Relaxed structures: P21/c ZnAs2(100) on I-4 Cu2ZnSnS4(001)

1 cell of ZnAs2(100) on 2 of Cu2ZnSnS4(001), with [010] along [110]; the film is strained by −0.3% and −4.3% in the plane and +2.2% along its normal. The learned potential PET-MAD placed the film on the substrate, for up to three pairs of terminations. DFT then relaxed up to 6 Å on each side of the interface, with the rest of the substrate held and the rest of the film rigid, and the same atoms of each slab alone.

The interface (48 As, 20 Cu, 40 S, 10 Sn and 34 Zn atoms), relaxed in r2SCAN+rVV10:
152
Lattice="5.3958 5.3958 0 -5.3958 5.3958 0 0 0 67.2" pbc="T T F"
Sn -2.011 4.812 6.82
Cu -0.123 2.827 7.739
S 1.45 4.235 7.938
S 3.944 6.588 7.939
S -4.053 4.078 8.04
S -1.204 6.821 8.021
Zn 2.673 2.724 9.11
Cu 0.039 0.102 9.21
Zn 2.616 7.963 9.195
Cu -0.026 5.345 9.272
S -1.45 4.073 10.625
S 4.023 4.155 10.555
S 1.371 6.588 10.645
S -3.949 6.685 10.61
Sn -0.009 8.102 11.935
Sn 0.007 2.693 11.952
Cu -2.689 5.389 11.994
Cu 2.738 5.356 11.988
S -3.968 4.091 13.386
S 1.427 4.091 13.386
S -1.427 6.701 13.386
S 3.968 6.701 13.386
Zn 0 0 14.686
Cu -2.698 2.698 14.686
Cu 2.698 2.698 14.686
Zn 0 5.396 14.686
S 1.305 1.427 15.986
S -1.305 3.968 15.986
S 1.305 6.823 15.986
S -1.305 9.364 15.986
Cu 0 2.698 17.378
Sn -2.698 5.396 17.378
Sn 2.698 5.396 17.378
Cu 0 8.094 17.378
S -1.27 1.393 18.77
S 1.27 4.003 18.77
S -1.27 6.789 18.77
S 1.27 9.399 18.77
Cu 0 0 20.07
Zn -2.698 2.698 20.07
Zn 2.698 2.698 20.07
Cu 0 5.396 20.07
S -1.393 4.125 21.37
S 4.003 4.125 21.37
S -4.003 6.666 21.37
S 1.393 6.666 21.37
Sn 0 2.698 22.762
Cu -2.698 5.396 22.762
Cu 2.698 5.396 22.762
Sn 0 8.094 22.762
S -3.968 4.091 24.155
S 1.427 4.091 24.155
S -1.427 6.701 24.155
S 3.968 6.701 24.155
Zn 0 0 25.455
Cu -2.698 2.698 25.455
Cu 2.698 2.698 25.455
Zn 0 5.396 25.455
S 1.305 1.427 26.755
S -1.305 3.968 26.755
S 1.305 6.823 26.755
S -1.305 9.364 26.755
Cu -0.014 2.682 28.126
Cu -0.034 8.056 28.136
Sn -2.706 5.391 28.171
Sn 2.692 5.388 28.16
S -1.266 1.388 29.523
S 1.238 3.98 29.514
S 1.235 9.366 29.506
S -1.291 6.81 29.573
Cu 0.012 5.405 30.825
Zn 2.666 8.074 30.824
Cu -0.011 10.756 30.825
Zn 2.664 2.758 30.902
S -1.372 4.098 32.073
S -4.025 6.657 32.103
S 1.386 6.657 32.148
S 3.968 4.156 32.172
Zn 0.066 8.186 33.15
Cu -2.992 5.06 33.251
Sn -0.363 2.334 33.555
Zn 2.897 5.67 33.746
As 1.31 4.013 34.844
As 1.229 9.303 34.881
As -0.413 5.347 35.941
As -2.712 7.696 35.915
As 5.025 5.285 36.026
As 2.574 7.648 36
Zn 1.156 1.167 37.445
Zn -1.546 3.777 37.432
As 1.056 6.481 37.474
As -1.591 9.162 37.46
As -0.242 2.429 38.91
As -2.923 5.136 38.87
Zn 2.432 5.118 38.941
Zn -0.231 7.859 38.996
As 1.082 3.723 40.414
As -1.659 6.478 40.449
As 1.208 9.199 40.414
As 3.821 6.517 40.452
Zn 1.893 1.896 41.844
Zn -2.37 2.982 41.841
As -0.626 4.738 41.793
As -5.224 5.515 41.792
Zn 0.339 5.671 43.826
Zn -0.795 9.979 43.828
As 2.056 7.45 43.875
As -2.545 8.229 43.879
As 3.801 6.442 45.215
As -1.509 6.486 45.218
As 1.14 3.845 45.257
As 1.021 9.158 45.256
Zn -0.232 2.424 46.694
Zn -2.934 5.137 46.675
As 2.486 5.156 46.784
As -0.251 7.801 46.798
As -1.563 3.806 48.11
As -4.303 6.449 48.125
Zn 1.121 6.473 48.234
Zn -1.585 9.181 48.214
As -0.308 5.126 49.689
As -2.963 7.768 49.654
As 2.559 7.848 49.654
As -0.224 10.561 49.692
As 0.725 3.386 51.032
As -3.873 4.164 51.031
Zn -1.019 1.631 51.081
Zn -2.152 5.941 51.083
Zn 1.69 4.32 53.066
As 3.407 6.099 53.115
As -1.194 6.878 53.119
Zn 0.556 8.628 53.067
As 2.491 2.494 54.497
As -0.158 5.135 54.457
As 2.372 7.807 54.495
As -0.243 10.486 54.455
Zn -1.581 3.801 55.886
Zn -4.302 6.479 55.908
As 1.099 6.447 56.043
As -1.549 9.195 56.03
As -0.211 2.479 57.336
As -2.968 5.103 57.335
Zn 2.478 5.121 57.462
Zn -0.224 7.829 57.463
As 1.131 3.753 58.934
As -1.635 6.46 58.881
As 3.846 6.528 58.884
As 1.148 9.167 58.937
Zn -1.014 4.346 59.871
Zn -4.836 5.912 59.88
As -2.654 2.67 60.411
As -3.168 7.56 60.418

The strained slab of P21/c ZnAs2(100) alone (48 As and 24 Zn atoms), relaxed in r2SCAN+rVV10:
72
Lattice="5.3958 5.3958 0 -5.3958 5.3958 0 0 0 40.32" pbc="T T F"
As 1.3 4.02 7.186
As 0.779 8.897 7.187
Zn 2.985 5.674 7.709
Zn -0.874 7.207 7.707
As 2.389 2.418 8.656
As -0.224 5.118 8.726
As 2.379 7.807 8.658
As -0.321 10.421 8.726
Zn -1.637 3.742 10.164
Zn -4.345 6.444 10.163
As 1.109 6.476 10.26
As -1.669 9.078 10.258
As -0.318 2.368 11.595
As -2.963 5.117 11.582
Zn 2.429 5.085 11.678
Zn -0.286 7.768 11.703
As 1.032 3.679 13.118
As 1.158 9.155 13.118
As -1.709 6.433 13.154
As 3.771 6.472 13.156
Zn 1.843 1.852 14.548
Zn -2.42 2.938 14.546
As -0.676 4.693 14.497
As -5.274 5.471 14.496
Zn 0.289 5.627 16.531
Zn -0.845 9.935 16.532
As 2.006 7.405 16.579
As -2.595 8.184 16.584
As -1.559 6.442 17.922
As 3.752 6.397 17.92
As 1.09 3.801 17.961
As 0.971 9.114 17.96
Zn -0.281 2.38 19.398
Zn -2.984 5.092 19.38
As 2.436 5.112 19.488
As -0.3 7.757 19.503
As -1.613 3.762 20.814
As -4.353 6.405 20.829
Zn 1.071 6.429 20.938
Zn -1.635 9.137 20.918
As -0.358 5.082 22.393
As 5.122 5.121 22.396
As -3.013 7.723 22.358
As 2.509 7.804 22.358
As 0.675 3.342 23.737
As -3.923 4.12 23.736
Zn -1.069 1.587 23.785
Zn -2.202 5.897 23.788
Zn 1.64 4.276 25.77
As 3.357 6.054 25.819
As -1.244 6.833 25.823
Zn 0.506 8.584 25.771
As 2.441 2.45 27.201
As -0.208 5.091 27.161
As 2.322 7.762 27.2
As -0.293 10.442 27.159
Zn -1.631 3.757 28.59
Zn -4.352 6.434 28.613
As 1.049 6.403 28.747
As -1.599 9.151 28.734
As -0.261 2.434 30.04
As -3.018 5.059 30.04
Zn 2.429 5.077 30.166
Zn -0.274 7.785 30.167
As 1.081 3.708 31.638
As -1.685 6.416 31.585
As 3.796 6.484 31.588
As 1.098 9.123 31.641
Zn -1.064 4.302 32.575
Zn -4.886 5.867 32.584
As -3.218 7.515 33.123
As 2.692 8.022 33.115

The interface (48 As, 20 Cu, 40 S, 10 Sn and 34 Zn atoms), relaxed in r2SCAN+rVV10:
152
Lattice="5.3958 5.3958 0 -5.3958 5.3958 0 0 0 67.2" pbc="T T F"
Cu 2.668 2.717 6.997
Zn 0.033 10.752 7.17
S -1.291 3.991 7.557
S 1.276 6.786 7.553
S -1.312 9.31 7.949
S 1.306 1.464 7.953
Sn -2.445 5.202 9.145
Sn 2.458 5.595 9.135
Cu -0.228 2.874 9.17
Cu 0.237 7.917 9.167
S -1.304 1.371 10.541
S 1.247 4.002 10.539
S -1.238 6.794 10.545
S 1.303 9.428 10.537
Zn -2.701 2.701 11.847
Zn 2.698 2.699 11.819
Cu 5.391 5.397 11.83
Cu 0.001 5.392 11.862
S -1.393 4.125 13.138
S 4.003 4.125 13.138
S -4.003 6.666 13.138
S 1.393 6.666 13.138
Sn 0 2.698 14.53
Cu -2.698 5.396 14.53
Cu 2.698 5.396 14.53
Sn 0 8.094 14.53
S -3.968 4.091 15.922
S 1.427 4.091 15.922
S -1.427 6.701 15.922
S 3.968 6.701 15.922
Zn 0 0 17.222
Cu -2.698 2.698 17.222
Cu 2.698 2.698 17.222
Zn 0 5.396 17.222
S 1.305 1.427 18.522
S -1.305 3.968 18.522
S 1.305 6.823 18.522
S -1.305 9.364 18.522
Cu 0 2.698 19.915
Sn -2.698 5.396 19.915
Sn 2.698 5.396 19.915
Cu 0 8.094 19.915
S -1.27 1.393 21.307
S 1.27 4.003 21.307
S -1.27 6.789 21.307
S 1.27 9.399 21.307
Cu 0 0 22.607
Zn -2.698 2.698 22.607
Zn 2.698 2.698 22.607
Cu 0 5.396 22.607
S -1.393 4.125 23.907
S 4.003 4.125 23.907
S -4.003 6.666 23.907
S 1.393 6.666 23.907
Sn 0 2.698 25.299
Cu -2.698 5.396 25.299
Cu 2.698 5.396 25.299
Sn 0 8.094 25.299
S -3.968 4.091 26.691
S 1.427 4.091 26.691
S -1.427 6.701 26.691
S 3.968 6.701 26.691
Zn 0.015 5.408 28.005
Zn 5.391 5.394 27.975
Cu -2.682 8.107 27.993
Cu 2.689 8.083 27.996
S 1.245 1.494 29.255
S -1.326 3.986 29.278
S 1.321 6.823 29.333
S -1.244 9.334 29.29
Sn -2.796 5.414 30.614
Cu -0.022 2.782 30.74
Sn 2.789 5.402 30.675
Cu 0.03 8.073 30.767
S 1.519 3.879 32.05
S -1.101 1.259 32.109
S -1.477 6.848 32.071
S 1.33 9.406 32.123
Cu -0.095 5.23 32.542
Zn -2.16 3.07 32.886
Zn -2.797 7.421 34.276
As -1.208 9.242 34.394
As -0.844 4.192 34.63
Zn 1.015 5.963 34.684
As 0.466 2.442 35.717
As 0.328 8.019 35.789
As 2.966 5.235 35.91
As -2.455 5.475 35.888
Zn -1.004 1.253 37.286
Zn -3.712 3.94 37.32
As 1.629 3.808 37.353
As -0.96 6.68 37.366
As -2.379 2.563 38.722
As -5.06 5.298 38.722
Zn 0.339 5.242 38.777
Zn -2.353 7.958 38.83
As -1.045 3.858 40.248
As -0.919 9.334 40.248
As -3.786 6.612 40.283
As 1.694 6.651 40.286
As -2.753 4.872 41.626
As 3.441 5.65 41.625
Zn -0.234 2.031 41.677
Zn 0.898 8.512 41.675
As 0.724 2.968 43.713
Zn 2.474 4.718 43.661
Zn -1.788 5.806 43.66
As -0.071 7.585 43.709
As 1.675 6.577 45.049
As -0.987 3.98 45.091
As -3.636 6.621 45.051
As -1.106 9.293 45.089
Zn -2.358 2.559 46.527
Zn -5.061 5.271 46.509
As 0.359 5.291 46.618
As -2.377 7.936 46.632
As -3.69 3.941 47.944
As -1.034 1.188 47.959
Zn 1.683 3.92 48.047
Zn -1.006 6.608 48.067
As 0.306 2.507 49.487
As -2.435 5.261 49.523
As 3.045 5.3 49.525
As 0.432 7.983 49.487
As -1.402 3.521 50.866
Zn -4.279 6.076 50.917
Zn 2.25 7.161 50.914
As -0.604 9.694 50.865
Zn -0.437 4.455 52.899
As 1.28 6.233 52.948
Zn -1.571 8.763 52.901
As -3.321 7.012 52.953
As 0.364 2.629 54.33
As 3.026 5.226 54.288
As -2.285 5.27 54.291
As 0.245 7.941 54.329
Zn -1.033 1.218 55.742
Zn -3.708 3.936 55.72
As 1.72 3.934 55.864
As -1.028 6.582 55.877
As -2.338 2.614 57.169
As -5.095 5.238 57.169
Zn 0.351 5.256 57.296
Zn -2.351 7.964 57.297
As -3.762 6.595 58.715
As 1.719 6.663 58.718
As -0.996 3.887 58.768
As -0.979 9.302 58.77
Zn -3.141 4.481 59.705
Zn 3.829 6.046 59.713
As 0.615 8.201 60.245
As 0.101 2.299 60.252
